Relaxed structures: Ti2NbV2Fe

Biaxial strain was applied to Ti2NbV2Fe in the (100) plane. Positive strain is tensile. Indices refer to the conventional cell of the ordered crystal (C2/m). The atoms and the rest of the lattice relaxed, so that the only stress is the imposed one.

Ti2NbV2Fe (C2/m), relaxed in r2SCAN+rVV10:
{"group": "C2/m", "cell": {"a": 8.314, "b": 5.109, "c": 4.907, "beta": 121.08}, "sites": [["Fe", "2a", 0, 0, 0], ["Nb", "2c", 0, 0, 0.5], ["Ti", "4i", 0.1224, 0.5, 0.3701], ["V", "4e", 0.25, 0.25, 0]]}

Ti2NbV2Fe (C2/m), relaxed in HSE12s:
{"group": "C2/m", "cell": {"a": 8.127, "b": 5.134, "c": 4.828, "beta": 118.45}, "sites": [["Fe", "2a", 0, 0, 0], ["Nb", "2c", 0, 0, 0.5], ["Ti", "4i", 0.1209, 0.5, 0.368], ["V", "4e", 0.25, 0.25, 0]]}

Ti2NbV2Fe (C2/m), -1.5% biaxial strain in the (100) plane, relaxed in r2SCAN:
{"group": "C2/m", "cell": {"a": 8.392, "b": 5.048, "c": 4.843, "beta": 120.2}, "sites": [["Fe", "2a", 0, 0, 0], ["Nb", "2c", 0, 0, 0.5], ["Ti", "4i", 0.1225, 0.5, 0.3692], ["V", "4e", 0.25, 0.25, 0]]}

Ti2NbV2Fe (C2/m), -1.5% biaxial strain in the (100) plane, relaxed in PBEsol:
{"group": "C2/m", "cell": {"a": 8.4, "b": 4.977, "c": 4.836, "beta": 120.99}, "sites": [["Fe", "2a", 0, 0, 0], ["Nb", "2c", 0, 0, 0.5], ["Ti", "4i", 0.1232, 0.5, 0.3691], ["V", "4e", 0.25, 0.25, 0]]}

Ti2NbV2Fe (C2/m), -1.5% biaxial strain in the (100) plane, relaxed in r2SCAN+rVV10:
{"group": "C2/m", "cell": {"a": 8.376, "b": 5.033, "c": 4.833, "beta": 120.29}, "sites": [["Fe", "2a", 0, 0, 0], ["Nb", "2c", 0, 0, 0.5], ["Ti", "4i", 0.1226, 0.5, 0.3692], ["V", "4e", 0.25, 0.25, 0]]}

Ti2NbV2Fe (C2/m), -1.5% biaxial strain in the (100) plane, relaxed in HSE06:
{"group": "C2/m", "cell": {"a": 8.205, "b": 5.072, "c": 4.774, "beta": 118.15}, "sites": [["Fe", "2a", 0, 0, 0], ["Nb", "2c", 0, 0, 0.5], ["Ti", "4i", 0.1219, 0.5, 0.3682], ["V", "4e", 0.25, 0.25, 0]]}

Ti2NbV2Fe (C2/m), -3% biaxial strain in the (100) plane, relaxed in r2SCAN:
{"group": "C2/m", "cell": {"a": 8.46, "b": 4.972, "c": 4.77, "beta": 119.43}, "sites": [["Fe", "2a", 0, 0, 0], ["Nb", "2c", 0, 0, 0.5], ["Ti", "4i", 0.1229, 0.5, 0.3684], ["V", "4e", 0.25, 0.25, 0]]}

Ti2NbV2Fe (C2/m), -3% biaxial strain in the (100) plane, relaxed in PBEsol:
{"group": "C2/m", "cell": {"a": 8.472, "b": 4.901, "c": 4.762, "beta": 120.23}, "sites": [["Fe", "2a", 0, 0, 0], ["Nb", "2c", 0, 0, 0.5], ["Ti", "4i", 0.1236, 0.5, 0.3683], ["V", "4e", 0.25, 0.25, 0]]}

Ti2NbV2Fe (C2/m), -3% biaxial strain in the (100) plane, relaxed in r2SCAN+rVV10:
{"group": "C2/m", "cell": {"a": 8.444, "b": 4.956, "c": 4.76, "beta": 119.52}, "sites": [["Fe", "2a", 0, 0, 0], ["Nb", "2c", 0, 0, 0.5], ["Ti", "4i", 0.1229, 0.5, 0.3684], ["V", "4e", 0.25, 0.25, 0]]}

Ti2NbV2Fe (C2/m), -3% biaxial strain in the (100) plane, relaxed in HSE06:
{"group": "C2/m", "cell": {"a": 8.269, "b": 4.995, "c": 4.701, "beta": 117.35}, "sites": [["Fe", "2a", 0, 0, 0], ["Nb", "2c", 0, 0, 0.5], ["Ti", "4i", 0.1224, 0.5, 0.3678], ["V", "4e", 0.25, 0.25, 0]]}

Ti2NbV2Fe (C2/m), -4.5% biaxial strain in the (100) plane, relaxed in r2SCAN:
{"group": "C2/m", "cell": {"a": 8.539, "b": 4.895, "c": 4.696, "beta": 118.71}, "sites": [["Fe", "2a", 0, 0, 0], ["Nb", "2c", 0, 0, 0.5], ["Ti", "4i", 0.1234, 0.5, 0.3677], ["V", "4e", 0.25, 0.25, 0]]}

Ti2NbV2Fe (C2/m), -4.5% biaxial strain in the (100) plane, relaxed in PBEsol:
{"group": "C2/m", "cell": {"a": 8.558, "b": 4.825, "c": 4.689, "beta": 119.54}, "sites": [["Fe", "2a", 0, 0, 0], ["Nb", "2c", 0, 0, 0.5], ["Ti", "4i", 0.1241, 0.5, 0.3676], ["V", "4e", 0.25, 0.25, 0]]}

Ti2NbV2Fe (C2/m), -4.5% biaxial strain in the (100) plane, relaxed in r2SCAN+rVV10:
{"group": "C2/m", "cell": {"a": 8.522, "b": 4.88, "c": 4.686, "beta": 118.8}, "sites": [["Fe", "2a", 0, 0, 0], ["Nb", "2c", 0, 0, 0.5], ["Ti", "4i", 0.1234, 0.5, 0.3677], ["V", "4e", 0.25, 0.25, 0]]}

Ti2NbV2Fe (C2/m), -4.5% biaxial strain in the (100) plane, relaxed in HSE06:
{"group": "C2/m", "cell": {"a": 8.341, "b": 4.918, "c": 4.629, "beta": 116.61}, "sites": [["Fe", "2a", 0, 0, 0], ["Nb", "2c", 0, 0, 0.5], ["Ti", "4i", 0.1231, 0.5, 0.3674], ["V", "4e", 0.25, 0.25, 0]]}

Ti2NbV2Fe (C2/m), -4.5% biaxial strain in the (100) plane, relaxed in HSE12s:
{"group": "C2/m", "cell": {"a": 8.328, "b": 4.903, "c": 4.61, "beta": 116.11}, "sites": [["Fe", "2a", 0, 0, 0], ["Nb", "2c", 0, 0, 0.5], ["Ti", "4i", 0.1227, 0.5, 0.3667], ["V", "4e", 0.25, 0.25, 0]]}

Ti2NbV2Fe (C2/m), -4.5% biaxial strain in the (100) plane, other dimensions held, relaxed in r2SCAN:
{"group": "C2/m", "cell": {"a": 8.23, "b": 4.895, "c": 4.696, "beta": 119.82}, "sites": [["Fe", "2a", 0, 0, 0], ["Nb", "2c", 0, 0, 0.5], ["Ti", "4i", 0.123, 0.5, 0.369], ["V", "4e", 0.25, 0.25, 0]]}

Ti2NbV2Fe (C2/m), -4.5% biaxial strain in the (100) plane, other dimensions held, relaxed in PBEsol:
{"group": "C2/m", "cell": {"a": 8.234, "b": 4.825, "c": 4.689, "beta": 120.59}, "sites": [["Fe", "2a", 0, 0, 0], ["Nb", "2c", 0, 0, 0.5], ["Ti", "4i", 0.1236, 0.5, 0.3688], ["V", "4e", 0.25, 0.25, 0]]}

Ti2NbV2Fe (C2/m), -4.5% biaxial strain in the (100) plane, other dimensions held, relaxed in r2SCAN+rVV10:
{"group": "C2/m", "cell": {"a": 8.214, "b": 4.88, "c": 4.686, "beta": 119.9}, "sites": [["Fe", "2a", 0, 0, 0], ["Nb", "2c", 0, 0, 0.5], ["Ti", "4i", 0.123, 0.5, 0.369], ["V", "4e", 0.25, 0.25, 0]]}

Ti2NbV2Fe (C2/m), -4.5% biaxial strain in the (100) plane, other dimensions held, relaxed in HSE06:
{"group": "C2/m", "cell": {"a": 8.056, "b": 4.918, "c": 4.629, "beta": 117.78}, "sites": [["Fe", "2a", 0, 0, 0], ["Nb", "2c", 0, 0, 0.5], ["Ti", "4i", 0.1225, 0.5, 0.3683], ["V", "4e", 0.25, 0.25, 0]]}
